Relaxed structures: In0.25Ga0.75As/In0.0625Ga0.9375As on GaAs(001)

Each layer is strained to the substrate's lattice, and an alloy is one quasirandom cell.

A superlattice of the two layers (As48Ga39In9), relaxed in r2SCAN:
96
Lattice="7.9917 0 0 0 7.9917 0 0 0 34.7007" pbc="T T T"
Ga 4.049 0.003 0.736
In 7.946 0.003 0.715
Ga 7.943 3.992 0.71
Ga 4.037 3.992 0.776
As 2.091 0.001 2.13
As 1.977 3.994 2.056
As 6.006 3.987 2.246
As 5.911 0.011 2.319
In 2.004 2.019 3.711
Ga 5.98 2.014 3.731
In 2.005 5.973 3.707
Ga 5.981 5.98 3.688
As 7.902 1.997 5.235
As 4.102 5.981 5.214
As 7.881 5.994 5.199
As 4.08 2.009 5.251
Ga 4.042 4.012 6.628
Ga 7.938 4.012 6.627
Ga 4.044 7.974 6.626
Ga 7.94 7.975 6.624
As 2.005 4.082 7.957
As 1.995 7.903 7.97
As 5.994 0.001 8.1
As 5.978 3.996 8.088
In 2.014 2.005 9.5
Ga 5.98 2.007 9.497
Ga 2.014 5.983 9.478
Ga 5.984 5.986 9.49
As 7.982 5.916 10.867
As 4.014 6.007 10.933
As 4.106 1.981 11.029
As 7.883 2.082 10.965
Ga 4.043 4.016 12.364
Ga 7.926 4.024 12.401
Ga 4.06 7.968 12.425
In 7.931 7.967 12.442
As 2.007 4.001 13.674
As 2.102 7.99 13.822
As 5.956 4.024 13.896
As 5.893 7.974 14.044
Ga 5.941 2.048 15.375
In 2.039 2.051 15.36
In 2.041 5.943 15.369
Ga 5.941 5.952 15.414
As 7.896 2.101 16.809
As 7.904 5.892 16.826
As 4.082 2.023 16.955
As 4.074 5.971 16.973
Ga 4.039 0.005 18.347
In 7.966 0.005 18.31
Ga 7.95 3.992 18.329
Ga 4.028 3.992 18.39
As 1.981 3.992 19.737
As 2.085 0.004 19.799
As 6.005 3.994 19.814
As 5.919 0.002 19.872
Ga 2.008 2.01 21.187
Ga 5.986 2.009 21.236
Ga 2.008 5.981 21.18
Ga 5.986 5.982 21.232
As 0.013 1.996 22.61
As 3.985 2.009 22.625
As 0.013 5.995 22.607
As 3.984 5.982 22.621
Ga 0.006 3.996 24.022
Ga 3.99 3.996 24.022
Ga 0.006 7.99 24.023
Ga 3.989 7.991 24.023
As 2.011 3.995 25.426
As 5.982 3.996 25.418
As 1.996 7.991 25.442
As 5.995 7.991 25.434
Ga 2.011 2.007 26.839
Ga 5.982 2.007 26.839
Ga 2.011 5.983 26.839
Ga 5.982 5.983 26.839
As 0.004 2.08 28.212
As 0.004 5.91 28.211
As 3.993 1.983 28.274
As 3.993 6.007 28.274
Ga 0.009 3.996 29.705
Ga 3.991 3.996 29.662
In 0.012 7.99 29.733
Ga 3.991 7.991 29.723
As 2.027 3.997 31.114
As 5.971 3.996 31.08
As 5.899 7.991 31.218
As 2.099 7.99 31.254
Ga 5.956 2.041 32.543
Ga 5.956 5.95 32.546
Ga 2.046 2.041 32.594
Ga 2.046 5.95 32.599
As 7.971 2.091 33.9
As 7.969 5.9 33.907
As 4.029 2.023 34.039
As 4.032 5.968 34.045
